Relaxed structures: I-4 Ni3P(100) on Fm-3m TaN(100)

1 cell of Ni3P(100) on 4 of TaN(100), with [001] along [001]; the film is strained by +1.7% and −0.8% in the plane and −0.3% along its normal. The learned potential PET-MAD placed the film on the substrate, for up to three pairs of terminations. DFT then relaxed up to 6 Å on each side of the interface, with the rest of the substrate held and the rest of the film rigid, and the same atoms of each slab alone.

The strained slab of I-4 Ni3P(100) alone (36 Ni and 12 P atoms), relaxed in r2SCAN+rVV10:
48
Lattice="3.1032 3.1032 0 -6.2063 6.2063 0 0 0 25.6" pbc="T T F"
Ni -1.828 4.629 6.63
Ni 0.922 5.02 6.849
P -2.193 6.676 6.785
Ni -4.265 5.52 7.052
P 1.224 3.056 7.528
Ni 0.144 1.095 7.593
Ni -0.374 6.465 8.041
Ni -3.393 7.899 8.201
Ni -0.764 3.537 8.311
Ni -2.623 5.583 8.824
P -4.817 6.231 9.075
Ni 1.346 4.591 9.247
Ni 0.844 2.086 9.739
P -0.723 5.242 9.806
Ni -1.497 7.441 10.171
Ni -2.193 3.627 10.461
Ni 2.894 3.016 10.635
Ni -3.679 6.56 10.969
P -0.77 1.946 11.229
Ni 0.248 3.96 11.388
Ni -1.426 5.673 11.938
P -3.445 4.622 12.07
Ni 1.163 1.756 12.338
Ni -2.384 8.277 12.64
Ni -1.775 3.249 12.847
Ni 1.992 3.951 13.129
P -0.146 4.676 13.539
Ni -3.325 6.194 13.586
Ni -0.778 6.755 14.105
P -5.384 6.804 14.162
Ni 0.095 2.762 14.555
Ni -3.715 8.27 14.846
Ni -1.816 4.624 15.03
Ni 1.016 5.034 15.31
P -2.328 6.659 15.666
Ni -4.368 5.551 15.807
Ni 0.11 0.985 16.271
P 1.222 3.066 16.441
Ni -0.354 6.379 16.676
Ni -0.811 3.656 16.939
Ni -3.346 7.966 17.288
Ni -2.614 5.577 17.559
Ni 1.295 4.671 17.848
P -4.777 6.358 18.047
Ni 0.563 2.141 18.33
Ni -1.336 7.427 18.617
P -0.656 5.244 18.663
Ni -2.102 3.645 18.948

The interface (24 N, 36 Ni, 12 P and 24 Ta atoms), relaxed in r2SCAN+rVV10:
96
Lattice="3.1032 3.1032 0 -6.2063 6.2063 0 0 0 38.4" pbc="T T F"
N -0.277 3.003 6.514
N 2.826 3.003 6.514
N -3.381 6.106 6.514
N -0.277 6.106 6.514
Ta 1.272 1.448 6.875
Ta -1.831 4.551 6.875
Ta 1.272 4.551 6.875
Ta -1.831 7.654 6.875
Ta -0.238 3.025 8.8
Ta 2.865 3.025 8.8
Ta -3.341 6.128 8.8
Ta -0.238 6.128 8.8
N 1.314 1.476 9.051
N -1.789 4.58 9.051
N 1.314 4.58 9.051
N -1.789 7.683 9.051
N -0.301 3.011 11.055
N 2.802 3.011 11.055
N -3.404 6.114 11.055
N -0.301 6.114 11.055
Ta 1.259 1.462 11.266
Ta -1.844 4.565 11.266
Ta 1.259 4.565 11.266
Ta -1.844 7.668 11.266
Ta 3.037 3.054 13.266
N 1.496 4.551 13.329
Ta -0.254 5.941 13.269
Ta -3.544 6.183 13.329
N 1.295 1.718 13.403
N -2.043 4.609 13.36
N -1.779 7.491 13.382
Ta -0.276 3.189 13.451
N 2.705 3.045 15.437
Ta 1.169 4.609 15.44
Ta 1.312 1.356 15.526
Ta -1.754 4.516 15.461
Ta -1.808 7.829 15.508
N -3.252 6.142 15.573
N -0.316 6.179 15.588
N -0.245 2.945 15.71
N 1.206 4.536 17.499
Ta 3.034 3.056 17.598
N -1.722 7.649 17.613
N -1.858 4.563 17.675
N -4.705 7.684 17.683
Ta -0.295 6.077 18.015
Ta -0.301 2.934 18.061
Ta -3.308 6.09 18.326
Ni 1.716 2.078 19.577
Ni -1.853 4.253 19.738
P -0.384 1.017 19.891
Ni 0.662 4.867 20.108
Ni -4.935 5.869 20.286
Ni -1.144 6.587 20.42
P -3.189 7.186 20.934
Ni -0.238 2.782 21.07
Ni 2.339 3.057 21.735
P -2.376 3.323 21.684
Ni -3.145 5.35 22.059
Ni -0.7 4.797 22.357
Ni -4.96 7.191 22.58
Ni -2.205 7.604 22.851
P 0.688 3.045 23.144
Ni -1.363 1.975 23.229
Ni -3.053 3.646 23.855
P -1.991 5.693 23.981
Ni 2.636 2.817 24.26
Ni -4.025 6.231 24.548
Ni -0.309 4.306 24.738
Ni 0.351 1.907 25.031
P -1.787 2.632 25.44
Ni -1.863 7.253 25.488
Ni -2.401 4.703 26.023
P -3.938 7.883 26.072
Ni 1.535 3.813 26.482
Ni -5.366 6.244 26.759
Ni -0.33 5.641 26.979
Ni -0.652 3.003 27.255
P -3.968 4.563 27.552
Ni -2.91 6.585 27.677
Ni 1.59 2.067 28.206
P -0.445 1.05 28.358
Ni -2.039 4.329 28.694
Ni 0.641 4.759 28.964
Ni -4.992 5.841 29.108
Ni -1.201 6.539 29.493
Ni -0.31 2.667 29.794
P -3.356 7.258 29.793
Ni 2.228 3.167 30.35
P -2.459 3.307 30.65
Ni -3.124 5.397 30.847
Ni -0.691 4.657 31.19
Ni -4.971 7.251 31.263
Ni -2.27 7.877 31.444
Ni -1.327 1.94 31.875
P 0.663 3.068 31.913

The strained slab of I-4 Ni3P(100) alone (36 Ni and 12 P atoms), relaxed in r2SCAN+rVV10:
48
Lattice="3.1032 3.1032 0 -6.2063 6.2063 0 0 0 25.6" pbc="T T F"
P -0.426 1.045 6.637
Ni 1.569 2.163 6.663
Ni -1.84 4.317 7.1
Ni 0.654 4.722 7.279
Ni -5.05 5.898 7.351
Ni -1.196 6.548 7.715
P -3.292 7.236 7.902
Ni -0.308 2.608 8.181
P -2.422 3.221 8.758
Ni 2.285 3.171 8.752
Ni -3.145 5.38 9.061
Ni -0.74 4.702 9.438
Ni -4.932 7.22 9.566
Ni -2.247 7.644 9.859
P 0.677 3.035 10.199
Ni -1.413 1.969 10.335
Ni -3.102 3.678 10.886
P -2.023 5.721 11.001
Ni 2.631 2.834 11.299
Ni -4.054 6.253 11.572
Ni -0.339 4.333 11.806
Ni 0.33 1.926 12.073
P -1.808 2.651 12.482
Ni -1.884 7.272 12.53
Ni -2.422 4.722 13.065
P -3.959 7.902 13.114
Ni 1.514 3.833 13.524
Ni -5.387 6.263 13.801
Ni -0.351 5.66 14.021
Ni -0.673 3.022 14.297
P -3.989 4.582 14.594
Ni -2.932 6.604 14.719
Ni 1.569 2.087 15.248
P -0.466 1.069 15.4
Ni -2.06 4.348 15.736
Ni 0.62 4.778 16.006
Ni -5.013 5.86 16.15
Ni -1.222 6.558 16.535
Ni -0.331 2.686 16.836
P -3.377 7.277 16.835
Ni 2.207 3.187 17.392
P -2.48 3.326 17.692
Ni -3.145 5.416 17.889
Ni -0.712 4.676 18.232
Ni -4.992 7.271 18.305
Ni -2.291 7.896 18.486
Ni -1.348 1.959 18.918
P 0.642 3.087 18.955

The interface (24 N, 36 Ni, 12 P and 24 Ta atoms), relaxed in r2SCAN+rVV10:
96
Lattice="3.1032 3.1032 0 -6.2063 6.2063 0 0 0 40.32" pbc="T T F"
N -0.277 3.003 7.444
N 2.826 3.003 7.444
N -3.381 6.106 7.444
N -0.277 6.106 7.444
Ta 1.272 1.448 7.805
Ta -1.831 4.551 7.805
Ta 1.272 4.551 7.805
Ta -1.831 7.654 7.805
Ta -0.238 3.025 9.73
Ta 2.865 3.025 9.73
Ta -3.341 6.128 9.73
Ta -0.238 6.128 9.73
N 1.314 1.476 9.982
N -1.789 4.58 9.982
N 1.314 4.58 9.982
N -1.789 7.683 9.982
N -0.301 3.011 11.985
N 2.802 3.011 11.985
N -3.404 6.114 11.985
N -0.301 6.114 11.985
Ta 1.259 1.462 12.196
Ta -1.844 4.565 12.196
Ta 1.259 4.565 12.196
Ta -1.844 7.668 12.196
Ta 2.812 2.845 14.228
Ta -0.46 3.026 14.203
N 1.049 1.463 14.296
N -1.842 4.792 14.3
Ta -0.083 6.119 14.265
Ta -3.367 6.335 14.257
N -1.598 7.703 14.286
N 1.257 4.372 14.407
Ta 1.363 1.414 16.424
N 2.81 3.043 16.424
Ta -1.803 4.371 16.388
N -0.41 6.104 16.423
Ta -1.933 7.704 16.404
N -0.162 2.961 16.465
N -3.321 6.019 16.457
Ta 1.28 4.608 16.631
N -1.841 4.574 18.514
N -1.828 7.673 18.53
N 1.285 1.41 18.552
Ta -0.154 2.937 18.634
Ta -0.23 6.037 18.622
N 1.618 4.192 18.745
Ta -3.396 6.168 18.694
Ta -3.071 9.147 19.613
Ni -2.161 4.444 20.398
Ni -1.615 1.881 20.538
P -0.527 5.804 21.126
Ni -3.746 6.959 21.082
P 0.42 1.58 21.518
Ni -4.416 4.665 21.527
Ni -0.273 3.695 21.944
Ni 2.144 2.988 22.151
Ni -2.209 5.548 22.56
Ni -2.434 2.892 22.865
P -2.759 7.573 23.106
Ni -4.827 6.479 23.248
Ni -0.257 1.979 23.75
P 0.819 4.018 23.877
Ni -3.896 4.254 24.191
Ni -1.211 4.555 24.495
Ni 2.44 2.652 24.653
Ni -3.072 6.437 24.982
Ni -2.179 2.49 25.421
P -5.227 7.172 25.384
Ni 0.383 3.03 25.955
P -1.154 6.21 26.005
Ni -4.99 5.243 26.414
Ni -2.582 4.571 26.692
Ni -0.652 0.873 26.906
Ni -4.064 7.507 27.205
P -1.195 2.911 27.469
Ni -0.147 4.933 27.604
Ni -1.864 6.597 28.144
P -3.875 5.57 28.309
Ni 0.752 2.679 28.573
Ni -5.91 6.146 28.896
Ni -2.204 4.161 29.067
Ni -1.475 1.756 29.364
P -0.582 5.629 29.729
Ni -3.742 7.194 29.78
Ni -4.344 4.595 30.278
P 0.412 1.538 30.45
Ni -0.252 3.729 30.697
Ni -2.294 5.59 31.225
Ni 2.077 2.966 31.323
Ni -2.461 2.866 31.494
Ni -4.73 6.5 31.942
P -2.762 7.578 31.994
Ni -0.282 2.079 32.476
Ni -3.892 4.199 32.673
P 0.869 4.162 32.754
Ni -1.195 4.461 32.891

The strained slab of I-4 Ni3P(100) alone (36 Ni and 12 P atoms), relaxed in r2SCAN+rVV10:
48
Lattice="3.1032 3.1032 0 -6.2063 6.2063 0 0 0 25.6" pbc="T T F"
Ni -2.021 4.316 6.59
Ni -1.349 1.992 6.936
P -0.437 5.768 6.927
Ni -3.549 6.979 7.254
P 0.67 1.64 7.531
Ni -4.121 4.607 7.723
Ni -0.094 3.799 8.017
Ni 2.274 3.096 8.3
Ni -2.035 5.593 8.623
Ni -2.389 2.958 8.907
P -2.62 7.632 9.14
Ni -4.719 6.534 9.309
Ni -0.127 2.073 9.802
P 0.974 4.105 9.932
Ni -3.762 4.326 10.268
Ni -1.069 4.611 10.547
Ni 2.585 2.707 10.733
Ni -2.938 6.505 11.03
P -5.088 7.238 11.434
Ni -2.04 2.551 11.49
Ni 0.519 3.094 12.013
P -1.018 6.274 12.063
Ni -4.854 5.308 12.473
Ni -2.446 4.635 12.75
Ni -0.516 0.937 12.964
Ni -3.928 7.571 13.264
P -1.059 2.975 13.528
Ni -0.011 4.997 13.662
Ni -1.728 6.661 14.203
P -3.739 5.634 14.368
Ni 0.888 2.743 14.631
Ni -5.774 6.21 14.954
Ni -2.068 4.225 15.125
Ni -1.339 1.82 15.423
P -0.446 5.693 15.788
Ni -3.606 7.258 15.839
Ni -4.208 4.659 16.336
P 0.548 1.602 16.508
Ni -0.116 3.793 16.755
Ni -2.158 5.654 17.284
Ni 2.213 3.03 17.381
Ni -2.325 2.93 17.552
Ni -4.594 6.564 18
P -2.626 7.643 18.052
Ni -0.146 2.143 18.534
Ni -3.756 4.263 18.732
P 1.005 4.226 18.812
Ni -1.059 4.525 18.949
